Relaxed point defects in Ca3SbBO3 (P63/mmc)

Each is one defect in a periodic cell, named by the atoms that it adds and removes. Nearby atoms may have rearranged, and its site needn't be the most stable one. Unless it was free, the lattice is the bulk crystal's, which may come from another functional.

Sb in place of one Ca atom (B8Ca23O24Sb9, charge -3), loosely relaxed in r2SCAN:
64
Lattice="10.2646 0 0 5.1323 8.8894 0 0 0 12.7817" pbc="T T T"
Sb 7.64 4.419 0.016
Sb 12.842 4.475 0.03
Sb 5.142 8.836 0.022
Ca 2.578 1.463 1.449
Ca 5.124 5.912 1.398
Ca 7.655 1.436 1.45
Ca 10.259 5.927 1.454
O 11.437 2.24 3.136
O 5.155 4.31 3.08
O 10.264 4.316 3.145
O 6.513 6.737 3.086
O 13.997 6.707 3.079
O 6.292 2.219 3.189
O 3.912 2.283 3.217
O 9.056 2.264 3.167
B 5.119 2.941 3.172
B 10.256 2.942 3.181
Ca 2.574 4.446 3.218
Ca 7.688 4.42 3.176
O 8.886 6.691 3.203
O 11.616 6.707 3.212
B 7.711 7.402 3.161
B 12.81 7.389 3.173
O 7.731 8.775 3.193
O 12.808 8.766 3.193
Ca 15.384 8.873 3.173
Ca 10.246 8.853 3.277
Ca 5.17 5.943 4.809
Ca 2.465 1.522 5.031
Ca 7.752 1.493 4.994
Ca 10.257 5.785 5.042
Sb 7.44 4.423 6.284
Sb 2.947 4.737 6.286
Sb 5.043 8.668 6.28
Sb 10.223 8.865 6.385
Sb 10.846 3.237 6.787
Ca 7.59 7.291 7.81
Ca 5.077 3.042 7.854
Ca 12.916 7.446 7.861
Ca 10.235 0.421 9.387
Ca 12.468 4.164 9.399
Ca 8.133 4.294 9.369
B 5.113 5.916 9.548
O 6.484 6.119 9.531
O 9.185 6.67 9.535
O 7.552 8.886 9.531
Ca 10.251 8.861 9.533
O 7.54 0.19 9.597
O 3.769 1.977 9.575
O 6.504 2.348 9.578
O 4.608 4.631 9.59
O 11.579 6.559 9.571
O 4.261 7.006 9.569
B 7.626 1.559 9.724
B 2.554 1.357 9.763
B 10.351 5.962 9.764
O 8.833 2.152 9.959
O 1.469 2.071 10.161
O 10.286 4.664 10.156
Ca 5.053 3.091 11.243
Ca 7.599 7.257 11.221
Ca 12.975 7.388 11.243
Ca 10.251 2.947 11.609
Sb 10.241 8.862 12.749

Sb in place of one Ca atom (B8Ca23O24Sb9, charge -5), loosely relaxed in r2SCAN:
64
Lattice="10.2646 0 0 5.1323 8.8894 0 0 0 12.7817" pbc="T T T"
Sb 7.652 4.439 0.045
Sb 12.848 4.496 0.049
Sb 5.169 8.852 0.044
Ca 5.129 5.923 1.37
Ca 7.655 1.442 1.509
Ca 2.612 1.455 1.515
Ca 10.253 5.978 1.515
O 5.125 4.309 3.026
O 6.529 6.729 3.041
O 13.99 6.721 3.032
O 6.308 2.251 3.197
O 9.071 2.264 3.198
O 11.45 2.274 3.184
B 5.122 2.941 3.169
B 10.258 2.957 3.213
O 10.252 4.33 3.178
Ca 7.663 4.432 3.188
Ca 2.584 4.462 3.2
O 11.62 6.722 3.244
B 7.714 7.411 3.183
B 12.809 7.409 3.181
O 7.717 8.784 3.227
O 12.819 8.781 3.232
Ca 5.133 8.856 3.198
O 3.927 2.267 3.254
O 8.898 6.717 3.251
Ca 5.144 0.007 3.355
Ca 5.129 5.93 4.741
Ca 2.344 1.623 5.179
Ca 7.977 1.618 5.217
Ca 10.248 5.668 5.167
Sb 7.349 4.564 6.215
Sb 2.867 4.665 6.222
Sb 5.164 8.522 6.203
Sb 10.263 8.884 6.442
Sb 10.298 2.998 7.06
Ca 5.079 3.079 7.806
Ca 7.611 7.286 7.796
Ca 12.969 7.395 7.796
Ca 10.214 0.612 9.186
Ca 12.368 4.119 9.231
Ca 8.248 4.195 9.205
O 2.413 0.006 9.527
O 6.498 2.344 9.547
O 4.562 4.665 9.523
B 5.136 5.924 9.491
O 6.515 6.054 9.502
O 11.616 6.549 9.548
O 4.334 7.053 9.506
Ca 10.275 8.885 9.519
O 7.545 0.191 9.569
O 3.777 1.975 9.576
O 9.226 6.715 9.565
B 2.56 1.359 9.778
B 7.607 1.552 9.782
B 10.377 5.983 9.783
O 1.488 2.08 10.206
O 8.765 2.125 10.207
O 10.296 4.695 10.212
Ca 5.049 3.149 11.185
Ca 7.578 7.235 11.173
Ca 13.052 7.397 11.18
Ca 10.27 2.965 11.656
Sb 10.264 8.885 12.767

Sb in place of one Ca atom (B8Ca23O24Sb9, charge -2, atomic moments summing to 0.4 μB), loosely relaxed in r2SCAN:
64
Lattice="10.2646 0 0 5.1323 8.8894 0 0 0 12.7817" pbc="T T T"
Sb 7.64 4.421 0.031
Sb 2.596 4.478 0.043
Sb 5.155 8.829 0.031
Ca 2.585 1.476 1.43
Ca 7.667 1.452 1.426
Ca 5.132 5.91 1.405
Ca 10.255 5.944 1.41
O 11.453 2.287 3.148
O 5.141 4.322 3.123
O 10.239 4.342 3.114
Ca 2.566 4.443 3.141
Ca 7.696 4.42 3.146
O 6.519 6.727 3.132
O 14.016 6.722 3.128
Ca 5.116 0.006 3.218
Ca 10.261 0 3.161
O 6.31 2.246 3.183
O 3.931 2.27 3.199
O 9.069 2.265 3.163
B 5.127 2.95 3.174
B 10.255 2.967 3.168
O 8.894 6.734 3.181
O 11.636 6.707 3.179
B 7.703 7.418 3.169
B 12.822 7.401 3.166
O 7.698 8.793 3.195
O 12.813 8.775 3.185
Ca 5.151 5.94 4.839
Ca 10.259 5.891 4.935
Ca 2.486 1.525 4.979
Ca 7.738 1.486 4.96
Sb 7.459 4.407 6.319
Sb 2.853 4.535 6.331
Sb 5.121 8.739 6.303
Sb 10.25 8.864 6.374
Sb 10.425 3.376 6.743
Ca 5.098 2.996 7.895
Ca 7.638 7.295 7.851
Ca 12.935 7.405 7.855
Ca 12.497 4.18 9.449
Ca 10.215 0.371 9.458
Ca 8.101 4.282 9.451
B 5.13 5.895 9.549
O 6.498 6.111 9.542
O 11.597 6.534 9.544
Ca 10.276 8.857 9.55
O 7.57 0.159 9.578
O 3.769 1.965 9.572
O 6.503 2.303 9.597
O 4.633 4.607 9.583
O 9.205 6.679 9.551
O 4.265 6.976 9.551
O 7.552 8.877 9.552
B 2.549 1.352 9.743
B 7.633 1.526 9.75
B 10.361 5.954 9.761
O 8.822 2.127 10.032
O 1.448 2.086 10.062
O 10.291 4.654 10.15
Ca 7.616 7.261 11.245
Ca 12.978 7.371 11.25
Ca 5.061 3.069 11.268
Ca 10.272 2.942 11.606
Sb 10.258 8.874 12.75

Sb in place of one Ca atom (B8Ca23O24Sb9, charge -4, atomic moments summing to 0.4 μB), loosely relaxed in r2SCAN:
64
Lattice="10.2646 0 0 5.1323 8.8894 0 0 0 12.7817" pbc="T T T"
Sb 7.648 4.433 0.033
Sb 12.847 4.488 0.038
Sb 5.165 8.847 0.041
Ca 5.129 5.917 1.38
Ca 7.657 1.442 1.487
Ca 2.597 1.459 1.494
Ca 10.251 5.969 1.486
O 5.124 4.305 3.055
O 6.516 6.719 3.071
O 13.99 6.71 3.061
O 6.309 2.243 3.209
O 3.927 2.258 3.244
O 9.069 2.264 3.187
O 11.45 2.281 3.176
B 5.121 2.936 3.18
B 10.255 2.961 3.2
O 10.243 4.335 3.156
Ca 2.571 4.45 3.174
Ca 7.673 4.431 3.177
O 8.89 6.725 3.23
O 11.618 6.719 3.237
B 7.7 7.41 3.181
B 12.809 7.403 3.183
O 7.696 8.783 3.221
O 12.819 8.777 3.223
Ca 5.129 8.857 3.179
Ca 5.121 0.002 3.33
Ca 5.126 5.915 4.792
Ca 2.383 1.576 5.112
Ca 7.871 1.556 5.1
Ca 10.24 5.767 5.082
Sb 5.115 8.562 6.225
Sb 7.347 4.486 6.264
Sb 2.881 4.619 6.293
Sb 10.252 8.879 6.419
Sb 10.462 3.22 6.95
Ca 5.08 3.051 7.842
Ca 7.61 7.278 7.798
Ca 12.955 7.394 7.818
Ca 10.228 0.568 9.224
Ca 8.211 4.246 9.278
Ca 12.435 4.162 9.35
O 2.408 0.007 9.517
B 5.138 5.919 9.513
O 6.516 6.07 9.509
O 4.32 7.037 9.516
Ca 10.279 8.869 9.538
O 7.553 0.194 9.573
O 3.785 1.97 9.592
O 6.503 2.345 9.578
O 4.583 4.653 9.563
O 11.611 6.557 9.567
O 9.217 6.697 9.561
B 2.564 1.36 9.77
B 7.618 1.557 9.77
B 10.375 5.979 9.788
O 8.799 2.142 10.116
O 1.484 2.088 10.168
O 10.302 4.689 10.212
Ca 5.064 3.125 11.232
Ca 7.577 7.248 11.192
Ca 13.047 7.406 11.205
Ca 10.267 2.952 11.649
Sb 10.257 8.883 12.758

Ca in place of one O atom (B8Ca25O23Sb8, charge +2), loosely relaxed in r2SCAN:
64
Lattice="10.2646 0 0 5.1323 8.8894 0 0 0 12.7817" pbc="T T T"
Sb 5.124 0.037 0.008
Sb 10.256 0.087 0.015
Sb 7.776 4.41 0.037
Sb 12.735 4.414 0.053
Ca 10.254 2.921 1.215
Ca 10.248 6.212 1.436
Ca 2.753 1.373 1.523
Ca 7.485 1.379 1.515
Ca 5.122 5.915 1.462
O 9.094 2.481 3.239
O 11.414 2.458 3.221
O 5.121 4.332 3.21
O 6.49 6.719 3.204
O 8.88 6.681 3.249
O 11.619 6.692 3.248
O 14.011 6.715 3.198
B 7.692 7.386 3.248
B 12.812 7.389 3.243
O 3.933 2.266 3.284
O 6.307 2.264 3.278
B 5.12 2.956 3.264
Ca 2.635 4.453 3.285
Ca 7.605 4.457 3.278
Ca 5.123 8.773 3.251
O 7.703 8.766 3.272
O 12.807 8.77 3.263
Ca 10.255 8.884 3.38
B 10.264 3.158 3.632
Ca 2.541 1.501 5.025
Ca 7.708 1.506 5.018
Ca 5.121 5.93 5.02
Ca 10.257 5.869 5.027
Sb 5.126 0.001 6.435
Sb 2.604 4.472 6.397
Sb 7.64 4.474 6.396
Sb 15.389 8.888 6.355
Ca 10.258 2.992 7.68
Ca 5.13 2.977 7.829
Ca 7.692 7.423 7.819
Ca 12.825 7.424 7.819
O 1.382 2.182 9.429
O 8.873 2.181 9.429
O 10.261 4.588 9.435
B 2.569 1.496 9.528
B 7.686 1.495 9.53
Ca 2.584 4.475 9.537
Ca 7.67 4.476 9.527
B 10.26 5.959 9.531
Ca 15.39 8.888 9.505
Ca 5.126 0.021 9.569
O 2.56 0.123 9.578
O 7.695 0.123 9.581
O 3.754 2.188 9.588
O 6.501 2.188 9.591
O 5.127 4.571 9.628
B 5.126 5.945 9.609
O 3.936 6.634 9.608
O 6.316 6.634 9.606
O 9.067 6.638 9.585
O 11.451 6.64 9.584
Ca 10.259 2.983 10.995
Ca 5.124 2.965 11.308
Ca 7.7 7.436 11.297
Ca 12.816 7.434 11.298

Ca in place of one O atom (B8Ca25O23Sb8, charge +4), loosely relaxed in r2SCAN:
64
Lattice="10.2646 0 0 5.1323 8.8894 0 0 0 12.7817" pbc="T T T"
Sb 10.237 0.149 0.032
Sb 7.816 4.383 0.088
Sb 12.684 4.383 0.111
Ca 10.258 6.25 1.286
Ca 2.77 1.305 1.438
Ca 7.442 1.305 1.375
Ca 5.131 5.797 1.366
Ca 10.24 2.944 1.573
Ca 5.172 8.495 3.079
O 3.934 2.228 3.195
O 6.312 2.217 3.168
B 5.126 2.907 3.185
O 5.126 4.288 3.201
O 8.922 6.53 3.216
O 6.528 6.622 3.164
O 11.611 6.596 3.213
O 14.009 6.642 3.161
B 7.753 7.274 3.191
B 12.797 7.319 3.183
O 7.789 8.651 3.18
O 12.78 8.699 3.16
Ca 2.749 4.44 3.287
Ca 7.519 4.429 3.295
Ca 10.273 8.827 3.28
O 11.426 2.305 3.496
O 9.1 2.583 3.622
B 10.255 2.143 4.181
Ca 2.734 1.453 5.023
Ca 7.523 1.493 5.015
Ca 5.125 5.902 5.013
Ca 10.256 6.047 5.123
Sb 10.241 0.396 6.073
Sb 5.134 0.024 6.415
Sb 12.842 4.522 6.378
Sb 7.644 4.559 6.41
Ca 5.12 3.057 7.85
Ca 10.248 3.149 7.762
Ca 7.736 7.465 7.828
Ca 12.774 7.468 7.823
Ca 10.25 0.136 9.488
O 2.523 0.19 9.523
O 7.714 0.189 9.526
B 2.547 1.565 9.519
B 7.689 1.564 9.519
O 1.359 2.256 9.462
O 8.878 2.253 9.46
O 10.253 4.658 9.529
O 3.938 6.721 9.521
O 6.307 6.715 9.533
Ca 5.12 0.09 9.563
O 3.739 2.246 9.579
O 6.498 2.246 9.58
Ca 7.67 4.517 9.562
Ca 12.83 4.513 9.563
B 5.121 6.02 9.568
B 10.255 6.029 9.571
O 9.064 6.714 9.592
O 11.449 6.708 9.584
O 5.115 4.648 9.661
Ca 10.249 3.036 11.112
Ca 5.115 2.997 11.305
Ca 7.669 7.5 11.264
Ca 12.832 7.493 11.258
Sb 5.101 0.039 12.715

Ca in place of one O atom (B8Ca25O23Sb8, charge -2), loosely relaxed in r2SCAN:
64
Lattice="10.2646 0 0 5.1323 8.8894 0 0 0 12.7817" pbc="T T T"
Sb 12.765 4.437 0.012
Ca 10.244 2.974 1.244
Ca 5.063 5.854 1.439
Ca 10.307 6.19 1.427
Ca 7.49 1.387 1.505
Ca 2.752 1.462 1.49
O 11.453 2.376 3.127
O 6.492 6.724 3.149
O 9.08 2.375 3.18
O 5.123 4.331 3.248
Ca 7.707 4.418 3.191
Ca 12.798 4.434 3.227
O 14.001 6.704 3.233
B 7.686 7.401 3.228
Ca 5.107 8.847 3.171
O 3.942 2.261 3.336
O 6.317 2.268 3.32
B 5.126 2.957 3.283
O 8.88 6.714 3.266
O 11.613 6.728 3.317
B 12.815 7.401 3.272
O 7.687 8.779 3.259
O 12.837 8.78 3.308
Ca 5.108 0 3.419
B 10.278 3.103 3.714
Ca 10.247 5.681 4.949
Ca 2.381 1.589 4.965
Ca 7.851 1.589 4.98
Ca 5.135 5.918 4.958
Sb 2.67 4.515 6.43
Sb 7.59 4.507 6.413
Sb 5.123 8.812 6.387
Sb 5.123 0.016 6.461
Ca 10.267 2.997 7.609
Ca 5.13 2.98 7.838
Ca 7.688 7.418 7.815
Ca 12.826 7.43 7.827
O 1.382 2.183 9.408
O 8.883 2.187 9.436
O 10.268 4.584 9.405
Ca 10.255 0.006 9.544
B 2.568 1.498 9.524
B 7.695 1.504 9.54
Ca 2.592 4.485 9.547
B 10.26 5.953 9.522
Ca 5.12 0.019 9.595
O 2.558 0.122 9.562
O 7.695 0.13 9.592
O 3.755 2.186 9.574
O 6.507 2.194 9.596
Ca 7.669 4.468 9.557
B 5.124 5.947 9.634
O 3.933 6.634 9.646
O 6.315 6.633 9.618
O 9.062 6.628 9.561
O 11.449 6.643 9.563
O 5.12 4.572 9.656
Ca 10.305 3.011 11.053
Ca 7.723 7.443 11.347
Ca 5.106 2.962 11.387
Ca 12.791 7.426 11.373
Sb 5.09 0.034 12.771
Sb 10.232 0.071 12.774
Sb 7.74 4.41 12.777

Ca in place of one O atom (B8Ca25O23Sb8, charge +3, atomic moments summing to 0.5 μB), loosely relaxed in r2SCAN:
64
Lattice="10.2646 0 0 5.1323 8.8894 0 0 0 12.7817" pbc="T T T"
Sb 10.252 0.124 0.063
Sb 7.807 4.419 0.058
Sb 12.707 4.422 0.068
Ca 10.259 2.948 1.336
Ca 10.251 6.274 1.341
Ca 5.122 5.884 1.408
Ca 2.766 1.34 1.466
Ca 7.477 1.347 1.469
B 5.117 2.923 3.237
O 5.12 4.305 3.198
O 8.898 6.619 3.236
O 11.607 6.621 3.238
O 6.501 6.676 3.189
O 14.004 6.678 3.186
B 7.713 7.34 3.227
B 12.792 7.342 3.226
Ca 5.124 8.628 3.221
O 7.723 8.722 3.237
O 12.782 8.724 3.236
O 3.927 2.24 3.251
O 6.305 2.235 3.251
O 9.064 2.543 3.301
O 11.435 2.543 3.31
Ca 2.743 4.459 3.28
Ca 7.497 4.458 3.269
Ca 10.252 8.887 3.346
B 10.246 2.733 3.961
Ca 2.575 1.485 5.038
Ca 7.666 1.484 5.037
Ca 5.122 5.918 5.049
Ca 10.254 6.01 5.134
Sb 10.255 0.027 6.306
Sb 5.123 0.036 6.422
Sb 7.657 4.499 6.377
Sb 12.857 4.499 6.382
Ca 10.259 3.015 7.673
Ca 5.128 3.01 7.834
Ca 7.687 7.443 7.824
Ca 12.831 7.444 7.826
O 1.377 2.203 9.438
O 8.88 2.203 9.438
O 10.263 4.607 9.445
Ca 10.26 0.047 9.501
B 2.567 1.52 9.524
B 7.69 1.52 9.525
Ca 7.687 4.488 9.52
Ca 12.834 4.489 9.529
B 10.261 5.978 9.529
Ca 5.127 0.041 9.558
O 2.559 0.146 9.565
O 7.7 0.146 9.567
O 3.752 2.213 9.579
O 6.505 2.212 9.579
O 5.13 4.595 9.629
B 5.128 5.969 9.6
O 3.939 6.659 9.597
O 6.316 6.661 9.588
O 9.067 6.658 9.575
O 11.452 6.662 9.576
Ca 10.26 3.005 11.027
Ca 5.127 2.985 11.293
Ca 7.695 7.458 11.273
Ca 12.823 7.457 11.276
Sb 5.123 0.063 12.754

Ca in place of one O atom (B8Ca25O23Sb8, charge +1, atomic moments summing to 0.4 μB), loosely relaxed in r2SCAN:
64
Lattice="10.2646 0 0 5.1323 8.8894 0 0 0 12.7817" pbc="T T T"
Sb 5.122 0.044 0.011
Sb 10.253 0.081 0.012
Sb 7.766 4.411 0.016
Sb 12.746 4.417 0.023
Ca 10.256 2.954 1.262
Ca 2.737 1.387 1.536
Ca 7.504 1.392 1.532
Ca 5.123 5.902 1.469
Ca 10.251 6.202 1.464
O 9.081 2.427 3.203
O 11.424 2.414 3.193
O 5.121 4.33 3.196
O 6.49 6.724 3.198
O 14.01 6.721 3.192
Ca 5.122 8.803 3.237
O 3.933 2.266 3.289
O 6.305 2.264 3.285
B 5.12 2.958 3.264
Ca 2.57 4.443 3.264
Ca 7.67 4.445 3.259
O 8.879 6.696 3.273
O 11.621 6.704 3.274
B 7.689 7.393 3.257
B 12.814 7.395 3.254
O 7.695 8.773 3.279
O 12.813 8.775 3.275
Ca 10.254 8.884 3.411
B 10.258 3.126 3.699
Ca 2.485 1.545 5.008
Ca 7.757 1.545 5.006
Ca 10.255 5.786 5.012
Ca 5.12 5.914 4.99
Sb 5.126 0.005 6.449
Sb 2.641 4.493 6.405
Sb 7.608 4.494 6.408
Sb 5.122 8.861 6.37
Ca 10.259 3 7.639
Ca 5.128 2.978 7.823
Ca 7.695 7.422 7.811
Ca 12.822 7.424 7.813
O 1.381 2.182 9.419
O 8.876 2.182 9.421
O 10.262 4.586 9.429
Ca 10.258 0.001 9.505
B 2.568 1.497 9.524
B 7.689 1.497 9.525
Ca 2.589 4.476 9.528
Ca 7.666 4.475 9.522
B 10.26 5.957 9.529
Ca 5.126 0.02 9.572
O 2.559 0.123 9.578
O 7.697 0.124 9.58
O 3.754 2.186 9.586
O 6.503 2.187 9.586
O 5.128 4.573 9.635
B 5.127 5.947 9.611
O 3.937 6.635 9.612
O 6.316 6.636 9.605
O 9.067 6.636 9.585
O 11.45 6.64 9.585
Ca 10.261 2.981 11
Ca 5.127 2.967 11.312
Ca 7.701 7.435 11.302
Ca 12.817 7.435 11.305

Ca in place of one O atom (B8Ca25O23Sb8, charge -1, atomic moments summing to 0.3 μB), loosely relaxed in r2SCAN:
64
Lattice="10.2646 0 0 5.1323 8.8894 0 0 0 12.7817" pbc="T T T"
Sb 5.114 0.016 0.007
Sb 12.752 4.426 0.021
Ca 10.252 2.988 1.259
Ca 2.757 1.44 1.524
Ca 7.484 1.423 1.524
Ca 5.099 5.838 1.452
Ca 10.264 6.183 1.457
O 11.446 2.378 3.132
O 9.075 2.384 3.164
O 5.121 4.33 3.234
Ca 7.715 4.43 3.222
Ca 12.786 4.436 3.248
O 6.487 6.726 3.17
O 14.005 6.714 3.198
B 7.681 7.402 3.244
Ca 5.116 8.829 3.195
O 3.94 2.261 3.328
O 6.311 2.267 3.317
B 5.123 2.958 3.285
O 8.874 6.712 3.277
O 11.617 6.729 3.291
B 12.817 7.404 3.256
O 7.684 8.78 3.269
O 12.833 8.783 3.278
Ca 5.11 0.002 3.434
B 10.268 3.107 3.718
Ca 2.386 1.595 4.981
Ca 7.851 1.59 4.983
Ca 10.252 5.686 4.961
Ca 5.123 5.911 4.965
Sb 2.665 4.514 6.412
Sb 7.589 4.506 6.423
Sb 5.121 8.812 6.383
Sb 5.122 0.014 6.459
Ca 10.266 3.001 7.6
Ca 5.129 2.98 7.828
Ca 7.691 7.417 7.81
Ca 12.822 7.424 7.814
O 1.381 2.181 9.417
O 8.883 2.185 9.432
O 10.268 4.585 9.411
Ca 10.257 0.006 9.522
B 2.568 1.497 9.528
B 7.695 1.503 9.535
Ca 2.593 4.481 9.537
Ca 7.668 4.469 9.534
B 10.26 5.954 9.523
Ca 5.125 0.022 9.579
O 2.559 0.122 9.58
O 7.698 0.129 9.588
O 3.756 2.184 9.585
O 6.508 2.193 9.592
B 5.125 5.947 9.627
O 3.934 6.636 9.635
O 6.315 6.635 9.615
O 9.064 6.63 9.573
O 11.448 6.644 9.572
O 5.123 4.573 9.653
Ca 10.282 3.01 11.035
Ca 7.714 7.427 11.327
Ca 12.8 7.427 11.336
Ca 5.123 2.971 11.363
Sb 10.244 0.069 12.777
Sb 7.754 4.41 12.779

Ca in place of one Sb atom (B8Ca25O24Sb7, charge +1), loosely relaxed in r2SCAN:
64
Lattice="10.2646 0 0 5.1323 8.8894 0 0 0 12.7817" pbc="T T T"
Sb 7.711 4.429 0.003
Sb 10.293 8.887 0.008
Ca 2.634 1.465 1.531
Ca 10.262 5.905 1.464
Ca 7.522 1.636 1.556
Ca 5.234 5.745 1.584
O 12.885 8.782 3.127
O 11.416 2.199 3.176
O 9.037 2.3 3.217
B 10.255 2.937 3.194
O 10.307 4.316 3.212
Ca 12.814 4.453 3.221
O 8.917 6.7 3.225
O 11.666 6.727 3.197
O 14.053 6.708 3.183
B 12.865 7.405 3.164
O 6.278 2.234 3.339
O 3.908 2.262 3.283
B 5.101 2.935 3.332
O 5.12 4.303 3.334
Ca 7.76 4.467 3.285
O 6.541 6.666 3.344
B 7.716 7.377 3.277
Ca 5.19 8.816 3.348
O 7.711 8.752 3.302
Ca 10.261 8.835 3.254
Ca 2.56 1.482 4.999
Ca 7.705 1.458 4.978
Ca 5.12 5.889 5.024
Ca 10.298 5.919 4.974
Sb 5.127 -0.001 6.399
Sb 2.567 4.438 6.383
Sb 7.7 4.444 6.415
Sb 15.39 8.881 6.376
Ca 5.138 2.971 7.81
Ca 10.253 2.99 7.761
Ca 7.682 7.408 7.818
Ca 12.827 7.416 7.783
B 10.238 5.935 9.443
O 11.418 6.631 9.426
Ca 5.104 0.058 9.531
Ca 10.258 0.065 9.45
O 1.371 2.191 9.53
O 8.878 2.186 9.508
Ca 2.598 4.407 9.52
Ca 7.655 4.428 9.542
O 10.255 4.569 9.455
O 9.051 6.615 9.494
O 2.546 0.116 9.614
O 7.701 0.112 9.572
B 2.554 1.491 9.576
B 7.694 1.489 9.558
O 3.752 2.173 9.569
O 6.496 2.171 9.577
O 5.126 4.572 9.573
B 5.115 5.951 9.604
O 3.919 6.632 9.605
O 6.297 6.653 9.622
Ca 10.25 3.128 11.225
Ca 12.607 7.295 11.182
Ca 5.136 2.979 11.324
Ca 7.817 7.319 11.301
Sb 2.591 4.47 12.776
Ca 15.16 8.802 12.766

Ca in place of one Sb atom (B8Ca25O24Sb7, charge +3), loosely relaxed in r2SCAN:
64
Lattice="10.2646 0 0 5.1323 8.8894 0 0 0 12.7817" pbc="T T T"
Ca 12.903 7.447 1.111
Ca 2.68 1.544 1.46
Ca 7.66 1.756 1.524
Ca 5.35 5.756 1.525
Ca 10.114 5.832 1.51
O 11.492 2.287 3.109
O 7.714 8.8 3.109
Ca 0.098 0.053 3.227
O 3.981 2.277 3.2
O 9.117 2.271 3.213
B 10.3 2.97 3.199
O 6.548 6.729 3.217
O 11.703 6.729 3.237
O 14.066 6.775 3.197
B 7.732 7.426 3.2
O 12.854 8.793 3.202
Ca 5.12 0.021 3.26
O 6.359 2.312 3.291
B 5.16 2.98 3.275
O 10.285 4.343 3.255
Ca 2.582 4.414 3.256
O 5.146 4.351 3.287
O 8.926 6.747 3.254
Ca 7.755 4.474 3.38
B 12.872 7.431 3.434
Ca 2.594 1.495 4.973
Ca 7.736 1.515 5.023
Ca 5.18 5.942 5.02
Ca 10.285 5.933 5.033
Sb 5.137 0.032 6.346
Sb 2.595 4.43 6.348
Sb 0.055 0.03 6.357
Sb 7.735 4.465 6.417
Ca 12.866 7.424 7.649
Ca 5.173 2.987 7.776
Ca 10.288 2.971 7.799
Ca 7.717 7.423 7.8
O 11.458 6.611 9.347
O 7.73 0.128 9.418
O 3.979 6.634 9.417
Ca 0.04 0.018 9.482
Ca 5.136 0.055 9.462
B 7.733 1.499 9.528
Ca 2.619 4.419 9.465
O 10.282 4.56 9.541
B 5.166 5.946 9.527
B 10.273 5.93 9.467
O 9.093 6.626 9.539
O 2.584 0.12 9.618
B 2.591 1.495 9.6
O 1.398 2.181 9.621
O 3.783 2.181 9.566
O 6.546 2.19 9.553
O 8.935 2.16 9.622
Ca 7.709 4.452 9.554
O 5.167 4.573 9.552
O 6.341 6.653 9.621
Ca 12.777 7.376 10.919
Ca 5.183 2.996 11.259
Ca 10.278 3.065 11.271
Ca 7.791 7.371 11.265
Sb 7.738 4.462 12.764
Sb 12.877 4.573 12.773
Sb 10.395 8.866 12.78

Ca in place of one Sb atom (B8Ca25O24Sb7, charge -1, atomic moments summing to 0.6 μB), loosely relaxed in r2SCAN:
64
Lattice="10.2646 0 0 5.1323 8.8894 0 0 0 12.7817" pbc="T T T"
Sb 7.7 4.459 0.004
Ca 10.27 5.922 1.42
Ca 2.579 1.506 1.493
Ca 7.635 1.55 1.497
Ca 5.151 5.86 1.496
O 3.936 2.272 3.245
B 10.264 2.971 3.243
O 10.278 4.351 3.192
Ca 12.814 4.449 3.202
Ca 7.734 4.463 3.214
O 8.908 6.72 3.197
O 11.646 6.735 3.19
B 7.707 7.397 3.249
B 12.847 7.411 3.212
O 12.857 8.788 3.23
Ca 10.26 8.868 3.202
Ca 0.028 0.006 3.326
O 6.311 2.268 3.266
O 9.061 2.309 3.291
O 11.455 2.289 3.301
B 5.124 2.956 3.261
O 5.129 4.328 3.262
O 6.534 6.684 3.302
O 14.025 6.703 3.26
O 7.706 8.771 3.285
Ca 10.283 5.932 4.935
Ca 2.578 1.486 4.99
Ca 7.701 1.477 4.982
Ca 5.131 5.918 4.99
Sb 0.002 0 6.395
Sb 5.14 0.003 6.377
Sb 2.576 4.443 6.378
Sb 7.703 4.443 6.386
Ca 5.152 2.964 7.837
Ca 10.262 2.966 7.788
Ca 7.702 7.407 7.78
Ca 12.827 7.409 7.782
O 2.596 0.119 9.469
O 7.687 0.111 9.486
B 2.58 1.492 9.524
B 7.705 1.485 9.54
O 1.402 2.197 9.482
O 8.892 2.179 9.503
Ca 2.599 4.429 9.542
O 10.263 4.56 9.508
B 5.134 5.918 9.518
B 10.253 5.932 9.5
O 3.925 6.567 9.456
O 6.321 6.608 9.469
O 9.063 6.614 9.519
O 11.436 6.624 9.485
Ca 5.134 8.882 9.53
Ca 5.132 0.018 9.561
O 3.777 2.177 9.574
O 6.511 2.173 9.583
Ca 7.687 4.446 9.571
O 5.153 4.539 9.574
Ca 12.775 7.352 11.237
Ca 5.143 2.974 11.349
Ca 10.281 3.034 11.278
Ca 7.694 7.407 11.273
Ca 10.161 0.017 12.78
Sb 2.574 4.449 12.772
Sb 10.272 8.885 12.773
